Relaxed structures from a DFT study of atomic H adsorbed on fluorinated hexagonal La2O3(0001), with 15.0 F per nm²

They can include metastable forms and reference structures, such as a clean host or a free molecule. Learned potentials proposed many of the starting structures, and made any amorphous part.

A slab (F18HLa36O45, net moment 1 μB), relaxed in r2SCAN+rVV10 with the first 45 atoms held:
100
Lattice="11.7859 0 0 -5.893 10.2069 0 0 0 28" pbc="T T F"
O 1.963 1.134 5
O 5.891 1.134 5
O 9.82 1.134 5
O -0.001 4.536 5
O 3.927 4.536 5
O 7.856 4.536 5
O -1.966 7.938 5
O 1.963 7.938 5
O 5.891 7.938 5
La -0.001 2.267 5.603
La 3.928 2.267 5.603
La 7.856 2.267 5.603
La -1.965 5.67 5.603
La 1.963 5.67 5.603
La 5.892 5.67 5.603
La -3.93 9.072 5.603
La -0.001 9.072 5.603
La 3.928 9.072 5.603
O 3.926 0 7.106
O 7.855 0 7.106
O 11.784 0 7.106
O 1.962 3.402 7.106
O 5.891 3.402 7.106
O 9.82 3.402 7.106
O -0.002 6.805 7.106
O 3.926 6.805 7.106
O 7.855 6.805 7.106
La 1.96 1.131 8.585
La 5.888 1.131 8.585
La 9.817 1.131 8.585
La -0.005 4.533 8.585
La 3.924 4.533 8.585
La 7.853 4.533 8.585
La -1.969 7.936 8.585
La 1.96 7.936 8.585
La 5.888 7.936 8.585
O -0.004 2.265 9.241
O 3.924 2.265 9.241
O 7.853 2.265 9.241
O -1.968 5.668 9.241
O 1.96 5.668 9.241
O 5.889 5.668 9.241
O -3.933 9.07 9.241
O -0.004 9.07 9.241
O 3.924 9.07 9.241
O 2.011 1.085 11.01
O -1.924 7.982 11.01
O 5.815 8.045 11.004
O 9.765 1.05 11.122
O 5.871 1.261 11.148
O 3.975 4.528 11.141
O -0.046 4.574 11.121
O 1.955 7.888 11.114
O 7.931 4.373 11.169
La -2.02 5.774 11.644
La 0.041 2.206 11.75
La 7.89 2.214 11.721
La 3.821 2.279 11.67
La 1.967 5.602 11.68
La 6.03 5.805 11.668
La -3.926 9.022 11.711
La 3.913 8.98 11.701
La -0.047 9.128 11.727
O 1.792 3.13 13.202
O -0.354 7.142 13.171
O 4.456 6.707 13.257
O -4.065 7.151 13.478
O -2.164 9.938 13.494
O -5.543 10.173 13.483
O -1.226 2.791 13.638
F 6.148 4.201 13.553
H 0.358 6.584 13.562
O 1.07 9.781 13.703
F 4.301 2.513 14.131
O 1.756 5.896 14.119
F -2.052 5.335 14.182
F 3.661 9.214 14.176
F 7.861 2.264 14.265
La 2.152 1.148 14.738
La 3.865 4.946 14.72
La 5.835 8.086 14.804
La 0.135 4.248 14.911
La -2.141 7.823 14.859
La 5.873 0.994 15.205
La 9.976 1.191 15.193
La 1.668 8.063 15.159
La 7.792 4.544 15.347
F -3.946 9.125 15.726
F 5.863 5.823 15.78
F 2.284 3.713 15.946
F -0.21 6.459 15.891
F 0.261 2.058 15.959
F 3.61 7.039 15.993
F -0.358 9.02 16.072
F 7.963 0.185 16.235
F 3.838 0.961 16.327
F 6.241 3.095 16.292
F 9.649 3.389 16.258
F -3.297 6.452 16.403
F 5.131 9.69 16.365

A slab (F18HLa36O45, net moment 1 μB), relaxed in r2SCAN+rVV10 with the first 45 atoms held:
100
Lattice="11.7859 0 0 -5.893 10.2069 0 0 0 28" pbc="T T F"
O 1.963 1.134 5
O 5.891 1.134 5
O 9.82 1.134 5
O -0.001 4.536 5
O 3.927 4.536 5
O 7.856 4.536 5
O -1.966 7.938 5
O 1.963 7.938 5
O 5.891 7.938 5
La -0.001 2.267 5.603
La 3.928 2.267 5.603
La 7.856 2.267 5.603
La -1.965 5.67 5.603
La 1.963 5.67 5.603
La 5.892 5.67 5.603
La -3.93 9.072 5.603
La -0.001 9.072 5.603
La 3.928 9.072 5.603
O 3.926 0 7.106
O 7.855 0 7.106
O 11.784 0 7.106
O 1.962 3.402 7.106
O 5.891 3.402 7.106
O 9.82 3.402 7.106
O -0.002 6.805 7.106
O 3.926 6.805 7.106
O 7.855 6.805 7.106
La 1.96 1.131 8.585
La 5.888 1.131 8.585
La 9.817 1.131 8.585
La -0.005 4.533 8.585
La 3.924 4.533 8.585
La 7.853 4.533 8.585
La -1.969 7.936 8.585
La 1.96 7.936 8.585
La 5.888 7.936 8.585
O -0.004 2.265 9.241
O 3.924 2.265 9.241
O 7.853 2.265 9.241
O -1.968 5.668 9.241
O 1.96 5.668 9.241
O 5.889 5.668 9.241
O -3.933 9.07 9.241
O -0.004 9.07 9.241
O 3.924 9.07 9.241
O 2.004 1.091 10.977
O -1.937 7.987 10.978
O 5.827 8.041 11.003
O 9.775 1.056 11.103
O 5.847 1.276 11.104
O 3.967 4.54 11.172
O -0.06 4.556 11.151
O 1.985 7.888 11.154
O 7.956 4.351 11.252
La 0.056 2.175 11.683
La 7.867 2.153 11.727
La 3.822 2.274 11.657
La 1.942 5.619 11.718
La -2.009 5.817 11.659
La 6.038 5.804 11.693
La -3.917 9.031 11.694
La 3.933 8.995 11.707
La -0.06 9.116 11.743
O 1.653 3.045 13.233
O 4.547 6.772 13.321
O -0.28 7.27 13.288
O 0.364 0.002 13.439
O -2.105 10.054 13.429
O -4.002 7.199 13.464
O 1.207 10.029 13.538
O -1.383 2.797 13.572
H 9.749 3.496 13.668
F 6.21 4.4 13.726
F 4.308 2.623 14.071
O 1.989 5.747 14.14
F -2.074 5.214 14.195
F 3.689 9.276 14.204
F 7.888 2.445 14.338
La 2.173 1.172 14.736
La -2.047 7.819 14.782
La 1.614 7.96 14.841
La 5.878 8.164 14.772
La 0.313 4.358 14.87
La 4.034 4.999 14.913
La 5.891 1.054 15.104
La 9.896 1.157 15.362
La 7.776 4.63 15.568
F -3.881 9.147 15.684
F 0.216 2.133 15.849
F -0.265 9.043 15.891
F 2.356 3.655 15.951
F 5.956 6.044 16.005
F -0.05 6.423 15.956
F 3.554 7.129 15.982
F 6.001 3.262 16.234
F 7.908 0.33 16.272
F 3.904 0.984 16.288
F 9.582 3.334 16.342
F 5.208 9.763 16.415
F -3.076 6.479 16.473

A slab (F18HLa36O45, net moment 1 μB), relaxed in r2SCAN+rVV10 with the first 45 atoms held:
100
Lattice="11.7859 0 0 -5.893 10.2069 0 0 0 28" pbc="T T F"
O 1.963 1.134 5
O 5.891 1.134 5
O 9.82 1.134 5
O -0.001 4.536 5
O 3.927 4.536 5
O 7.856 4.536 5
O -1.966 7.938 5
O 1.963 7.938 5
O 5.891 7.938 5
La -0.001 2.267 5.603
La 3.928 2.267 5.603
La 7.856 2.267 5.603
La -1.965 5.67 5.603
La 1.963 5.67 5.603
La 5.892 5.67 5.603
La -3.93 9.072 5.603
La -0.001 9.072 5.603
La 3.928 9.072 5.603
O 3.926 0 7.106
O 7.855 0 7.106
O 11.784 0 7.106
O 1.962 3.402 7.106
O 5.891 3.402 7.106
O 9.82 3.402 7.106
O -0.002 6.805 7.106
O 3.926 6.805 7.106
O 7.855 6.805 7.106
La 1.96 1.131 8.585
La 5.888 1.131 8.585
La 9.817 1.131 8.585
La -0.005 4.533 8.585
La 3.924 4.533 8.585
La 7.853 4.533 8.585
La -1.969 7.936 8.585
La 1.96 7.936 8.585
La 5.888 7.936 8.585
O -0.004 2.265 9.241
O 3.924 2.265 9.241
O 7.853 2.265 9.241
O -1.968 5.668 9.241
O 1.96 5.668 9.241
O 5.889 5.668 9.241
O -3.933 9.07 9.241
O -0.004 9.07 9.241
O 3.924 9.07 9.241
O 2.016 1.084 10.997
O -1.931 7.963 11.014
O 5.82 8.032 11.012
O 9.764 1.058 11.076
O 5.854 1.281 11.135
O -0.054 4.564 11.13
O 3.964 4.56 11.136
O 2.001 7.89 11.127
O 7.917 4.368 11.221
La 6.042 5.788 11.641
La 0.021 2.182 11.735
La 7.889 2.178 11.738
La 3.816 2.29 11.668
La 1.919 5.615 11.688
La -2.005 5.775 11.668
La -3.917 9.026 11.709
La 3.927 9.028 11.675
La -0.046 9.103 11.755
O 1.689 3.07 13.222
O 4.476 6.863 13.24
O -0.168 7.24 13.301
H 3.568 6.625 13.54
O -4.061 7.143 13.518
O -2.114 10.008 13.475
O -5.484 10.174 13.459
O -1.33 2.828 13.557
O 1.183 9.978 13.575
F 6.034 4.434 13.694
F 4.265 2.583 14.117
O 2.235 5.795 14.112
F -1.983 5.37 14.189
F 3.709 9.263 14.181
F 7.762 2.442 14.266
La 0.253 4.349 14.707
La 2.146 1.169 14.768
La -2.022 7.828 14.774
La 1.621 7.993 14.919
La 5.899 8.216 14.87
La 5.894 1.036 15.139
La 9.91 1.291 15.176
La 4.06 4.824 15.197
La 7.832 4.678 15.351
F -3.85 9.143 15.727
F 0.209 2.226 15.835
F 0.051 6.394 15.943
F 2.3 3.643 16.019
F 6.006 6.031 15.994
F 3.678 7.138 15.963
F -0.294 9.034 15.959
F 7.93 0.296 16.193
F 5.971 3.332 16.172
F 3.889 1.044 16.321
F 9.461 3.353 16.327
F 5.271 9.899 16.341
F -3.071 6.479 16.425
